Relaxed structures from a DFT study of F on O's site next to interstitial H in HfO2 (P21/c)

They can include metastable forms and reference structures, such as a clean host or a free molecule. Learned potentials proposed many of the starting structures, and made any amorphous part.

A periodic cell (FHHf48O95, charge +2), relaxed in HSE06:
145
Lattice="-4.2463 10.3485 -5.2284 4.2463 10.3485 5.2284 11.134 -5.1742 -5.2284" pbc="T T T"
Hf 7.765 7.59 -8.986
O 6.268 6.419 -7.941
O 6.67 3.902 -7.724
O 6.709 9.082 -7.721
O 8.52 1.731 -7.026
O 3.404 6.869 -7.043
O 8.461 7.034 -6.902
Hf 5.086 2.779 -6.766
Hf 0.002 7.992 -6.756
Hf 5.097 7.971 -6.764
H 8.1 7.787 -6.4
Hf 7.334 0.218 -6.32
Hf 7.265 5.297 -6.276
Hf 2.198 5.379 -6.315
Hf 2.218 10.559 -6.32
Hf 7.343 10.571 -6.317
O 9.052 4.362 -6.06
O 9.042 -0.872 -6.032
O 3.919 4.277 -6.022
O 9.041 9.393 -5.982
O -1.196 9.482 -6.011
O 3.946 9.474 -6.033
O 10.894 -3.832 -5.342
O 5.766 1.329 -5.349
O 10.892 1.336 -5.34
O 0.64 6.511 -5.342
O 5.725 6.48 -5.33
O 10.899 6.537 -5.34
O 0.649 11.677 -5.337
O 5.79 11.667 -5.344
O 10.89 11.669 -5.343
O 6.242 3.843 -5.117
O 1.127 9.023 -5.118
O 6.264 8.973 -5.116
O 8.071 0.868 -4.432
O 2.938 6.036 -4.423
O 8.06 6.087 -4.432
O -2.186 11.228 -4.363
O 2.969 11.218 -4.433
O 8.1 11.191 -4.419
Hf 9.877 10.232 -4.199
Hf 9.787 -0.2 -4.147
Hf 4.62 4.923 -4.134
Hf 9.783 4.978 -4.142
Hf -0.445 10.143 -4.14
Hf 4.675 10.126 -4.144
Hf 9.802 15.305 -4.14
Hf 6.896 2.366 -3.688
Hf 12.021 2.376 -3.704
Hf 6.76 7.472 -3.694
Hf 12.03 7.546 -3.697
Hf 1.77 7.552 -3.704
Hf 1.797 12.717 -3.72
Hf 6.894 12.714 -3.701
Hf 12.055 12.744 -3.69
F 8.557 8.647 -3.45
O 8.634 -1.722 -3.413
O 3.473 3.438 -3.402
O 8.612 3.473 -3.426
O -1.627 8.646 -3.404
O 3.501 8.628 -3.415
O -1.621 13.814 -3.384
O 3.5 13.801 -3.419
O 8.616 13.798 -3.424
O 5.327 1.247 -2.726
O 10.456 1.255 -2.727
O 0.195 6.445 -2.725
O 5.292 6.403 -2.723
O 10.422 6.448 -2.728
O 0.188 11.631 -2.719
O 5.326 11.586 -2.727
O 10.473 11.617 -2.737
O 5.333 16.771 -2.724
O 5.821 -1.259 -2.505
O 0.667 3.923 -2.502
O 5.797 3.909 -2.503
O 10.929 3.926 -2.504
O 0.682 9.11 -2.503
O 5.813 9.066 -2.505
O 10.822 9.095 -2.542
O 5.81 14.25 -2.5
O 0.73 14.298 -2.515
O 7.642 6.898 -1.85
O 2.505 1.705 -1.798
O 7.65 1.71 -1.82
O 12.783 1.691 -1.815
O 2.509 6.892 -1.814
O 12.745 6.898 -1.817
O 7.64 12.039 -1.829
O 2.503 12.068 -1.814
O 2.534 17.26 -1.824
Hf -0.905 2.807 -1.538
Hf 4.228 2.793 -1.518
Hf 9.363 2.804 -1.532
Hf 9.384 7.925 -1.456
Hf -0.889 7.986 -1.524
Hf 4.213 7.981 -1.511
Hf 4.237 13.139 -1.523
Hf -0.729 13.203 -1.535
Hf 1.331 0.21 -1.075
Hf 1.331 5.399 -1.094
Hf 6.465 5.377 -1.078
Hf 11.598 5.372 -1.084
Hf 6.456 10.547 -1.085
Hf 1.337 10.562 -1.079
Hf 1.392 15.771 -1.1
O 3.041 4.294 -0.794
O 8.181 4.3 -0.801
O 13.311 4.302 -0.803
O 3.042 9.475 -0.792
O 8.188 9.456 -0.835
O 3.071 14.659 -0.807
O 4.893 6.506 -0.117
O 10.02 6.5 -0.101
O 4.883 11.671 -0.111
O 5.368 3.844 0.108
O 10.492 3.839 0.112
O 0.228 3.851 0.106
O 0.213 9.029 0.113
O 5.36 9.019 0.113
O 10.498 9.002 0.109
O 0.278 14.219 0.091
O 5.364 14.184 0.118
O 0.238 19.361 0.117
O 12.336 6.043 0.801
O 2.075 6.057 0.793
O 7.214 6.057 0.79
O 2.068 11.224 0.808
O 7.203 11.217 0.789
O 2.081 16.414 0.794
Hf 8.92 4.949 1.096
Hf 3.79 4.974 1.073
Hf 3.792 10.14 1.094
Hf 8.92 10.137 1.079
Hf 3.803 15.314 1.09
Hf 11.155 7.539 1.54
Hf 6.029 7.557 1.518
Hf 6.005 12.706 1.531
O 2.603 8.64 1.819
O 7.747 8.645 1.809
O 2.589 13.83 1.817
O 4.459 6.443 2.5
O 4.433 11.609 2.505
O 4.928 9.105 2.729
Hf 3.357 7.984 3.683

A periodic cell (FHHf48O95), relaxed in HSE06:
145
Lattice="-4.2463 10.3485 -5.2284 4.2463 10.3485 5.2284 11.134 -5.1742 -5.2284" pbc="T T T"
Hf 7.767 7.586 -9.011
O 6.326 6.458 -7.931
O 6.664 3.945 -7.698
O 6.735 9.083 -7.737
F 8.822 6.608 -7.231
O 8.516 1.72 -7.026
O 3.425 6.865 -7.044
Hf -0.005 7.982 -6.758
Hf 5.107 2.811 -6.747
Hf 5.172 7.956 -6.722
Hf 7.331 0.209 -6.312
Hf 2.221 5.391 -6.309
Hf 2.222 10.549 -6.319
Hf 7.345 10.555 -6.312
Hf 7.292 5.428 -6.18
O 9.056 -0.877 -6.024
O 3.891 4.253 -5.994
O 9.042 4.317 -5.995
O 9.07 9.432 -6.038
O -1.206 9.461 -6.017
O 3.923 9.453 -6.03
H 7.435 7.384 -5.813
O 10.892 -3.832 -5.347
O 5.773 1.337 -5.341
O 10.892 1.33 -5.338
O 5.555 6.423 -5.29
O 0.63 6.511 -5.348
O 10.879 6.521 -5.342
O 0.642 11.672 -5.348
O 5.78 11.691 -5.336
O 10.897 11.685 -5.339
O 6.232 3.847 -5.101
O 1.109 9.022 -5.109
O 6.187 9.081 -5.1
O -2.158 11.266 -4.474
O 8.068 0.849 -4.415
O 2.897 6.015 -4.394
O 2.955 11.23 -4.439
O 8.098 11.218 -4.437
O 7.999 5.852 -4.254
Hf 9.789 -0.212 -4.134
Hf 9.802 4.924 -4.108
Hf 4.638 4.953 -4.101
Hf -0.458 10.147 -4.145
Hf 4.659 10.133 -4.128
Hf 9.806 10.132 -4.142
Hf 9.817 15.309 -4.119
Hf 6.921 7.534 -3.802
Hf 6.899 2.367 -3.693
Hf 12.026 2.364 -3.696
Hf 1.761 7.549 -3.695
Hf 12.022 7.538 -3.695
Hf 1.794 12.719 -3.719
Hf 6.903 12.72 -3.7
Hf 12.02 12.737 -3.677
O 8.639 8.601 -3.457
O 8.653 -1.727 -3.392
O 3.465 3.44 -3.386
O 8.662 3.378 -3.419
O 3.474 8.637 -3.407
O -1.656 8.67 -3.389
O -1.642 13.804 -3.367
O 3.496 13.82 -3.415
O 8.615 13.823 -3.407
O 5.328 1.246 -2.731
O 10.463 1.237 -2.715
O 0.19 6.442 -2.723
O 5.323 6.43 -2.713
O 10.459 6.416 -2.723
O 0.233 11.624 -2.737
O 5.326 11.613 -2.729
O 10.456 11.602 -2.727
O 5.338 16.784 -2.729
O 5.812 -1.263 -2.501
O 0.67 3.925 -2.503
O 5.799 3.906 -2.488
O 10.942 3.906 -2.485
O 0.665 9.104 -2.494
O 5.805 9.093 -2.513
O 10.929 9.09 -2.507
O 0.699 14.283 -2.49
O 5.808 14.269 -2.498
O 2.513 1.689 -1.829
O 7.637 1.71 -1.804
O 12.781 1.698 -1.816
O 2.517 6.886 -1.81
O 7.632 6.912 -1.818
O 12.773 6.879 -1.823
O 7.65 12.044 -1.833
O 2.52 12.067 -1.813
O 2.527 17.243 -1.827
Hf -0.904 2.807 -1.547
Hf 4.227 2.789 -1.521
Hf 9.36 2.79 -1.514
Hf -0.912 7.999 -1.512
Hf 4.252 7.969 -1.541
Hf 9.346 7.963 -1.535
Hf -0.776 13.205 -1.52
Hf 4.238 13.156 -1.525
Hf 1.332 0.21 -1.096
Hf 1.331 5.405 -1.097
Hf 6.471 5.406 -1.104
Hf 11.594 5.385 -1.073
Hf 1.342 10.562 -1.088
Hf 6.461 10.558 -1.101
Hf 1.357 15.775 -1.076
O 3.029 4.277 -0.78
O 8.187 4.306 -0.812
O 13.312 4.294 -0.779
O 3.05 9.471 -0.803
O 8.189 9.479 -0.816
O 3.049 14.658 -0.797
O 4.884 6.497 -0.109
O 10.03 6.507 -0.111
O 4.885 11.671 -0.121
O 0.237 3.842 0.1
O 5.356 3.842 0.122
O 10.499 3.852 0.123
O 0.241 9.014 0.119
O 5.366 9.011 0.108
O 10.497 9.016 0.116
O 0.266 14.203 0.108
O 5.349 14.183 0.115
O 0.241 19.375 0.13
O 2.074 6.046 0.797
O 7.21 6.057 0.789
O 12.358 6.062 0.802
O 2.071 11.222 0.796
O 7.204 11.223 0.783
O 2.083 16.428 0.803
Hf 3.79 4.962 1.081
Hf 8.927 4.968 1.086
Hf 3.79 10.127 1.078
Hf 8.922 10.133 1.078
Hf 3.797 15.315 1.087
Hf 6.022 7.546 1.519
Hf 11.168 7.549 1.541
Hf 6.014 12.708 1.521
O 2.603 8.638 1.821
O 7.735 8.646 1.813
O 2.598 13.82 1.812
O 4.453 6.431 2.5
O 4.437 11.602 2.494
O 4.921 9.088 2.726
Hf 3.351 7.977 3.704

A periodic cell (FHHf48O95, charge -2), relaxed in HSE06:
145
Lattice="-4.2463 10.3485 -5.2284 4.2463 10.3485 5.2284 11.134 -5.1742 -5.2284" pbc="T T T"
Hf 7.784 7.54 -8.926
O 6.204 6.43 -7.969
O 6.685 3.932 -7.733
O 6.693 9.061 -7.718
O 8.526 1.713 -7.052
O 3.408 6.858 -7.063
O 8.534 6.868 -7.048
Hf 5.118 2.817 -6.769
Hf -0.015 7.971 -6.759
Hf 5.114 7.964 -6.76
Hf 7.335 0.218 -6.326
Hf 2.205 5.392 -6.309
Hf 7.349 5.388 -6.311
Hf 2.211 10.554 -6.325
Hf 7.339 10.554 -6.318
O 9.051 -0.882 -6.013
O 3.924 4.302 -6.026
O 9.061 4.284 -6.007
O -1.193 9.469 -6.023
O 3.922 9.451 -6.021
O 9.041 9.457 -6.015
O 5.769 6.499 -5.35
O 5.767 11.675 -5.353
O 10.932 -3.835 -5.341
O 5.778 1.345 -5.349
O 10.894 1.334 -5.339
O 0.644 6.518 -5.334
O 10.863 6.517 -5.308
O 0.647 11.674 -5.344
O 10.89 11.69 -5.339
O 6.244 3.845 -5.118
O 1.12 9.018 -5.11
O 6.243 9.011 -5.109
O 2.967 11.237 -4.45
O 8.084 0.866 -4.431
O 8.079 6.047 -4.43
O 2.957 6.057 -4.432
O -2.146 11.234 -4.435
O 8.072 11.215 -4.417
Hf 9.764 15.332 -4.193
Hf 9.793 -0.229 -4.139
Hf 9.838 4.948 -4.126
Hf 4.677 4.958 -4.146
Hf -0.445 10.135 -4.134
Hf 4.677 10.137 -4.146
Hf 9.814 10.126 -4.133
Hf 6.908 2.363 -3.708
Hf 12.017 2.362 -3.687
Hf 1.773 7.55 -3.694
Hf 6.907 7.543 -3.689
Hf 1.779 12.72 -3.699
Hf 6.895 12.735 -3.719
Hf 12.016 12.736 -3.703
Hf 11.988 7.514 -3.585
O 8.612 -1.711 -3.401
O 8.624 3.415 -3.427
O 3.501 3.462 -3.416
O 3.486 8.645 -3.414
O 8.671 8.557 -3.436
O -1.642 8.655 -3.403
O -1.639 13.814 -3.397
O 3.467 13.824 -3.365
O 8.601 13.843 -3.425
H 11.482 5.687 -3.23
O 5.324 1.25 -2.735
O 10.458 1.197 -2.723
O 0.201 6.435 -2.721
O 5.297 6.425 -2.747
O 0.207 11.608 -2.713
O 5.332 11.619 -2.747
O 10.432 11.657 -2.74
O 5.321 16.773 -2.698
O 5.803 -1.264 -2.501
O 10.954 3.742 -2.463
O 0.728 3.927 -2.505
O 5.809 3.92 -2.498
O 0.681 9.095 -2.499
O 5.798 9.118 -2.519
O 10.968 9.199 -2.539
O 0.68 14.26 -2.492
O 5.798 14.268 -2.495
F 9.428 5.65 -2.207
O 2.54 12.035 -1.854
O 2.538 1.706 -1.819
O 7.645 1.666 -1.84
O 12.799 1.669 -1.823
O 12.922 6.832 -1.831
O 2.525 6.884 -1.818
O 7.633 12.101 -1.824
O 2.517 17.235 -1.815
O 7.49 7.021 -1.729
Hf -0.875 2.822 -1.541
Hf 4.242 2.802 -1.529
Hf 9.334 2.807 -1.517
Hf 9.406 7.897 -1.543
Hf -0.887 7.98 -1.523
Hf 4.251 7.978 -1.534
Hf 4.231 13.147 -1.518
Hf -0.887 13.156 -1.502
Hf 11.514 5.456 -1.218
Hf 1.34 0.219 -1.093
Hf 1.341 5.393 -1.082
Hf 6.455 5.398 -1.07
Hf 1.35 10.586 -1.055
Hf 6.501 10.562 -1.101
Hf 1.323 15.733 -1.073
O 3.048 4.291 -0.799
O 13.297 4.311 -0.833
O 3.056 9.457 -0.812
O 8.246 9.558 -0.848
O 3.042 14.641 -0.781
O 8.053 4.179 -0.698
O 4.872 6.501 -0.112
O 4.928 11.68 -0.13
O 9.965 6.51 -0.03
O 5.338 3.837 0.124
O 0.248 3.852 0.124
O 10.447 3.852 0.111
O 0.267 9.012 0.111
O 5.381 9.015 0.1
O 10.509 9.007 0.108
O 0.225 14.205 0.103
O 5.363 14.196 0.117
O 0.235 19.377 0.11
O 12.328 6.091 0.725
O 2.191 11.302 0.703
O 2.082 6.039 0.795
O 7.182 6.038 0.819
O 7.218 11.222 0.798
O 2.082 16.427 0.791
Hf 8.912 4.949 1.097
Hf 3.788 4.954 1.096
Hf 8.929 10.126 1.059
Hf 3.793 10.15 1.065
Hf 3.781 15.303 1.099
Hf 6.014 7.547 1.526
Hf 11.139 7.532 1.513
Hf 6.031 12.72 1.519
O 2.612 8.64 1.802
O 7.741 8.632 1.799
O 2.62 13.862 1.858
O 4.453 6.422 2.501
O 4.491 11.605 2.485
O 4.932 9.091 2.729
Hf 3.337 7.999 3.695

A periodic cell (FHHf48O95, charge +2), relaxed in DD-r2SCAN (22% exact exchange):
145
Lattice="-4.2408 10.328 -5.2028 4.2408 10.328 5.2028 11.0645 -5.164 -5.2028" pbc="T T T"
Hf 7.7 7.575 -8.943
O 6.207 6.405 -7.897
O 6.62 3.896 -7.692
O 6.659 9.065 -7.688
O 8.442 1.747 -6.973
O 3.351 6.876 -6.989
O 8.39 7.03 -6.857
Hf 5.043 2.77 -6.731
Hf -0.017 7.971 -6.722
Hf 5.053 7.951 -6.73
H 8.023 7.775 -6.359
Hf 7.277 0.213 -6.288
Hf 7.214 5.285 -6.25
Hf 2.167 5.364 -6.283
Hf 2.187 10.533 -6.289
Hf 7.285 10.546 -6.285
O 9.004 4.372 -6.05
O 8.994 -0.85 -6.021
O 3.897 4.291 -6.011
O 8.99 9.391 -5.967
O -1.194 9.483 -6
O 3.925 9.475 -6.021
O 10.818 -3.825 -5.31
O 5.715 1.327 -5.317
O 10.816 1.334 -5.309
O 0.614 6.499 -5.311
O 5.677 6.468 -5.299
O 10.823 6.525 -5.309
O 5.738 11.645 -5.312
O 10.814 11.648 -5.311
O 0.624 11.655 -5.306
O 6.202 3.832 -5.096
O 1.112 9.002 -5.097
O 6.227 8.951 -5.096
O 8.003 0.844 -4.391
O 2.894 6.001 -4.382
O 7.999 6.06 -4.398
O 8.03 11.144 -4.374
O 2.926 11.172 -4.392
O -2.202 11.184 -4.324
Hf 9.812 10.209 -4.172
Hf 9.729 -0.198 -4.125
Hf 4.587 4.916 -4.113
Hf 9.726 4.971 -4.123
Hf -0.455 10.124 -4.118
Hf 4.642 10.108 -4.123
Hf 9.743 15.277 -4.119
Hf 6.85 2.364 -3.671
Hf 11.95 2.373 -3.686
Hf 1.749 7.539 -3.686
Hf 6.715 7.46 -3.674
Hf 11.959 7.533 -3.678
Hf 1.776 12.693 -3.702
Hf 6.848 12.692 -3.682
Hf 11.982 12.719 -3.673
O 8.596 -1.741 -3.415
O 3.462 3.408 -3.404
O 8.573 3.447 -3.428
O -1.615 8.604 -3.407
O 3.489 8.587 -3.418
F 8.521 8.604 -3.45
O 8.578 13.748 -3.426
O -1.613 13.767 -3.383
O 3.488 13.751 -3.42
O 5.286 1.242 -2.707
O 10.39 1.249 -2.708
O 0.179 6.428 -2.706
O 5.252 6.388 -2.704
O 10.356 6.433 -2.71
O 0.174 11.602 -2.702
O 5.285 11.561 -2.708
O 10.406 11.59 -2.717
O 5.292 16.735 -2.705
O 5.791 -1.255 -2.497
O 0.663 3.916 -2.495
O 5.767 3.903 -2.495
O 10.875 3.919 -2.497
O 0.677 9.092 -2.495
O 5.783 9.05 -2.497
O 10.768 9.076 -2.532
O 5.779 14.223 -2.493
O 0.722 14.269 -2.507
O 2.472 1.722 -1.77
O 7.592 1.727 -1.792
O 12.701 1.706 -1.786
O 2.476 6.899 -1.786
O 7.587 6.899 -1.825
O 12.661 6.905 -1.788
O 7.581 12.038 -1.799
O 2.47 12.065 -1.786
O 2.499 17.246 -1.795
Hf -0.904 2.797 -1.529
Hf 4.204 2.783 -1.511
Hf 9.313 2.795 -1.524
Hf -0.889 7.965 -1.516
Hf 4.188 7.961 -1.503
Hf 4.212 13.108 -1.515
Hf -0.732 13.172 -1.527
Hf 9.333 7.907 -1.449
Hf 1.319 0.205 -1.07
Hf 1.319 5.383 -1.088
Hf 6.428 5.361 -1.073
Hf 11.535 5.358 -1.079
Hf 1.324 10.537 -1.075
Hf 6.419 10.523 -1.08
Hf 1.378 15.735 -1.094
O 3.039 4.305 -0.809
O 8.153 4.311 -0.814
O 13.258 4.314 -0.817
O 3.039 9.477 -0.807
O 8.159 9.457 -0.85
O 3.068 14.65 -0.821
O 4.861 6.494 -0.111
O 9.964 6.488 -0.095
O 4.851 11.65 -0.105
O 0.232 3.84 0.1
O 5.347 3.833 0.104
O 10.447 3.828 0.107
O 0.219 9.008 0.108
O 5.339 8.998 0.108
O 10.452 8.982 0.104
O 0.28 14.187 0.088
O 5.343 14.152 0.113
O 0.243 19.319 0.111
O 2.051 6.023 0.808
O 7.166 6.023 0.806
O 12.263 6.009 0.816
O 2.043 11.179 0.823
O 7.155 11.173 0.804
O 2.057 16.357 0.81
Hf 8.881 4.941 1.091
Hf 3.776 4.966 1.069
Hf 3.777 10.121 1.089
Hf 8.881 10.12 1.075
Hf 3.788 15.286 1.086
Hf 6.001 7.544 1.511
Hf 11.103 7.527 1.532
Hf 5.978 12.683 1.524
O 2.61 8.601 1.792
O 7.729 8.605 1.782
O 2.597 13.779 1.79
O 4.437 6.425 2.493
O 4.412 11.582 2.499
O 4.917 9.087 2.711
Hf 3.352 7.964 3.667

A periodic cell (FHHf48O95), relaxed in DD-r2SCAN (22% exact exchange):
145
Lattice="-4.2408 10.328 -5.2028 4.2408 10.328 5.2028 11.0645 -5.164 -5.2028" pbc="T T T"
Hf 7.702 7.57 -8.967
O 6.269 6.448 -7.879
O 6.617 3.942 -7.663
O 6.683 9.062 -7.7
F 8.755 6.596 -7.208
O 8.438 1.737 -6.972
O 3.367 6.874 -6.992
Hf 5.065 2.804 -6.712
Hf 5.113 7.942 -6.691
Hf -0.025 7.963 -6.726
Hf 7.275 0.206 -6.281
Hf 2.185 5.376 -6.277
Hf 2.186 10.528 -6.289
Hf 7.287 10.529 -6.28
Hf 7.245 5.415 -6.146
O 9.007 -0.854 -6.012
O 3.867 4.269 -5.984
O 8.992 4.328 -5.975
O 9.018 9.43 -6.023
O -1.206 9.46 -6.007
O 3.894 9.457 -6.02
H 7.442 7.36 -5.735
O 10.814 -3.823 -5.315
O 5.722 1.336 -5.309
O 10.814 1.329 -5.305
O 5.518 6.422 -5.265
O 0.603 6.501 -5.315
O 10.796 6.508 -5.309
O 0.614 11.653 -5.318
O 5.727 11.668 -5.304
O 10.82 11.663 -5.307
O 6.19 3.837 -5.082
O 1.092 9.003 -5.089
O 6.143 9.057 -5.083
O 7.999 0.824 -4.373
O 2.858 5.987 -4.357
O -2.172 11.228 -4.445
O 2.91 11.186 -4.398
O 8.029 11.174 -4.395
O 7.92 5.804 -4.195
Hf 9.73 -0.209 -4.113
Hf 4.605 4.948 -4.082
Hf 9.74 4.918 -4.081
Hf -0.469 10.13 -4.125
Hf 4.627 10.116 -4.109
Hf 9.747 10.115 -4.12
Hf 9.76 15.284 -4.095
Hf 6.879 7.52 -3.782
Hf 6.853 2.367 -3.675
Hf 11.953 2.362 -3.677
Hf 1.739 7.539 -3.677
Hf 11.949 7.527 -3.676
Hf 1.771 12.697 -3.701
Hf 6.857 12.698 -3.68
Hf 11.947 12.717 -3.658
O 8.604 8.564 -3.453
O 8.612 -1.744 -3.397
O 8.629 3.342 -3.422
O 3.453 3.415 -3.391
O -1.648 8.638 -3.385
O 3.46 8.601 -3.41
O -1.636 13.763 -3.365
O 3.482 13.771 -3.417
O 8.579 13.775 -3.408
O 5.286 1.242 -2.713
O 10.397 1.229 -2.695
O 0.171 6.429 -2.703
O 5.281 6.414 -2.696
O 10.392 6.402 -2.702
O 0.218 11.597 -2.72
O 5.284 11.587 -2.71
O 10.389 11.579 -2.707
O 5.294 16.747 -2.711
O 5.779 -1.258 -2.494
O 0.664 3.92 -2.496
O 5.769 3.9 -2.483
O 10.886 3.901 -2.476
O 0.659 9.087 -2.486
O 5.776 9.076 -2.507
O 10.875 9.075 -2.498
O 5.777 14.243 -2.49
O 0.69 14.254 -2.482
O 2.48 1.708 -1.805
O 7.576 1.73 -1.774
O 12.698 1.713 -1.788
O 2.484 6.892 -1.784
O 7.574 6.922 -1.785
O 12.69 6.885 -1.795
O 7.591 12.043 -1.804
O 2.485 12.064 -1.785
O 2.493 17.228 -1.802
Hf -0.904 2.799 -1.538
Hf 4.202 2.782 -1.516
Hf 9.31 2.779 -1.505
Hf 9.297 7.945 -1.525
Hf -0.911 7.98 -1.502
Hf 4.228 7.95 -1.535
Hf 4.212 13.126 -1.517
Hf -0.78 13.174 -1.514
Hf 1.32 0.207 -1.094
Hf 1.318 5.391 -1.091
Hf 6.434 5.391 -1.101
Hf 11.533 5.37 -1.066
Hf 1.327 10.538 -1.082
Hf 6.424 10.533 -1.097
Hf 1.343 15.739 -1.072
O 3.023 4.288 -0.794
O 8.16 4.318 -0.829
O 13.259 4.306 -0.791
O 3.044 9.471 -0.816
O 8.161 9.484 -0.83
O 3.044 14.649 -0.81
O 4.852 6.487 -0.105
O 9.974 6.495 -0.103
O 4.853 11.65 -0.115
O 0.241 3.833 0.094
O 5.336 3.834 0.115
O 10.453 3.841 0.118
O 0.245 8.995 0.116
O 5.344 8.992 0.101
O 10.45 8.995 0.11
O 0.269 14.171 0.103
O 5.328 14.155 0.11
O 0.246 19.335 0.125
O 2.052 6.016 0.809
O 7.161 6.022 0.803
O 12.285 6.029 0.819
O 2.046 11.181 0.81
O 7.155 11.18 0.798
O 2.06 16.377 0.816
Hf 3.775 4.956 1.075
Hf 8.886 4.96 1.081
Hf 3.774 10.11 1.073
Hf 8.881 10.117 1.073
Hf 3.781 15.289 1.083
Hf 5.994 7.534 1.51
Hf 11.111 7.537 1.531
Hf 5.985 12.688 1.512
O 2.607 8.602 1.796
O 7.715 8.607 1.784
O 2.603 13.773 1.786
O 4.43 6.415 2.493
O 4.414 11.577 2.486
O 4.909 9.07 2.706
Hf 3.345 7.958 3.687

A periodic cell (FHHf48O95, charge -2), relaxed in DD-r2SCAN (22% exact exchange):
145
Lattice="-4.2408 10.328 -5.2028 4.2408 10.328 5.2028 11.0645 -5.164 -5.2028" pbc="T T T"
Hf 7.717 7.527 -8.882
O 6.142 6.416 -7.923
O 6.633 3.926 -7.699
O 6.641 9.046 -7.683
O 8.451 1.725 -7.001
O 3.355 6.863 -7.008
O 8.457 6.872 -6.996
Hf 5.072 2.808 -6.733
Hf 5.069 7.945 -6.724
Hf -0.036 7.951 -6.724
Hf 7.277 0.215 -6.293
Hf 2.172 5.377 -6.276
Hf 7.29 5.374 -6.28
Hf 2.177 10.529 -6.293
Hf 7.28 10.529 -6.284
O 8.998 -0.865 -5.995
O 3.898 4.313 -6.011
O 9.008 4.291 -5.992
O -1.194 9.467 -6.008
O 3.896 9.45 -6.005
O 8.99 9.455 -5.999
O 10.855 -3.827 -5.309
O 5.726 1.344 -5.316
O 10.816 1.333 -5.306
O 0.617 6.506 -5.302
O 5.716 6.487 -5.317
O 10.785 6.505 -5.274
O 0.62 11.652 -5.312
O 5.716 11.653 -5.319
O 10.812 11.667 -5.307
O 6.201 3.835 -5.096
O 1.104 8.998 -5.088
O 6.202 8.99 -5.087
O 8.017 0.848 -4.392
O 2.914 6.024 -4.391
O 8.012 6.017 -4.395
O -2.163 11.192 -4.395
O 2.925 11.197 -4.412
O 8.003 11.173 -4.375
Hf 9.703 15.303 -4.17
Hf 9.732 -0.226 -4.116
Hf 9.775 4.938 -4.104
Hf 4.641 4.951 -4.123
Hf -0.455 10.117 -4.111
Hf 4.641 10.119 -4.123
Hf 9.752 10.109 -4.109
Hf 6.858 2.361 -3.688
Hf 11.945 2.359 -3.668
Hf 1.749 7.537 -3.674
Hf 6.86 7.529 -3.67
Hf 1.755 12.698 -3.681
Hf 6.846 12.713 -3.698
Hf 11.943 12.714 -3.684
Hf 11.913 7.5 -3.562
O 8.569 -1.725 -3.397
O 3.486 3.435 -3.415
O 8.578 3.396 -3.421
O 8.629 8.52 -3.435
O -1.633 8.62 -3.4
O 3.47 8.608 -3.412
O -1.63 13.768 -3.395
O 3.451 13.779 -3.36
O 8.559 13.797 -3.42
H 11.408 5.681 -3.209
O 5.281 1.244 -2.716
O 10.389 1.194 -2.702
O 0.184 6.419 -2.701
O 5.256 6.409 -2.726
O 0.189 11.583 -2.693
O 5.29 11.593 -2.727
O 10.366 11.632 -2.72
O 5.279 16.737 -2.679
O 5.77 -1.261 -2.492
O 10.89 3.738 -2.452
O 0.721 3.92 -2.496
O 5.777 3.913 -2.489
O 0.674 9.078 -2.488
O 5.766 9.099 -2.51
O 10.909 9.185 -2.528
O 0.673 14.233 -2.482
O 5.766 14.241 -2.485
F 9.365 5.644 -2.198
O 2.505 1.72 -1.792
O 7.586 1.678 -1.816
O 12.716 1.682 -1.797
O 12.847 6.825 -1.809
O 2.492 6.888 -1.791
O 2.508 12.027 -1.831
O 7.574 12.096 -1.795
O 2.484 17.217 -1.79
O 7.438 7.016 -1.706
Hf -0.874 2.812 -1.531
Hf 4.216 2.793 -1.519
Hf 9.284 2.796 -1.506
Hf 9.356 7.875 -1.536
Hf -0.888 7.961 -1.513
Hf 4.225 7.958 -1.524
Hf -0.888 13.126 -1.491
Hf 4.206 13.116 -1.508
Hf 11.449 5.442 -1.21
Hf 1.327 0.214 -1.087
Hf 1.328 5.378 -1.075
Hf 6.418 5.383 -1.063
Hf 6.464 10.536 -1.096
Hf 1.309 15.698 -1.066
Hf 1.337 10.563 -1.049
O 8.215 9.555 -0.861
O 3.042 4.3 -0.811
O 13.235 4.314 -0.839
O 3.048 9.454 -0.823
O 3.034 14.626 -0.79
O 8.015 4.179 -0.701
O 4.839 6.49 -0.105
O 4.898 11.657 -0.124
O 9.909 6.496 -0.027
O 0.252 3.842 0.12
O 5.315 3.828 0.121
O 10.4 3.843 0.108
O 0.268 8.993 0.11
O 5.359 8.995 0.097
O 10.463 8.985 0.105
O 0.228 14.174 0.102
O 5.34 14.165 0.114
O 0.238 19.336 0.105
O 12.257 6.063 0.739
O 2.177 11.273 0.707
O 2.06 6.009 0.809
O 7.135 6.008 0.833
O 7.171 11.178 0.812
O 2.06 16.378 0.803
Hf 3.773 4.947 1.094
Hf 8.87 4.941 1.095
Hf 3.778 10.134 1.061
Hf 8.889 10.107 1.055
Hf 3.764 15.274 1.097
Hf 5.986 7.534 1.519
Hf 11.085 7.519 1.508
Hf 6.004 12.696 1.512
O 2.611 8.61 1.782
O 7.719 8.595 1.775
O 2.619 13.821 1.84
O 4.429 6.408 2.495
O 4.47 11.58 2.478
O 4.919 9.074 2.712
Hf 3.33 7.98 3.68
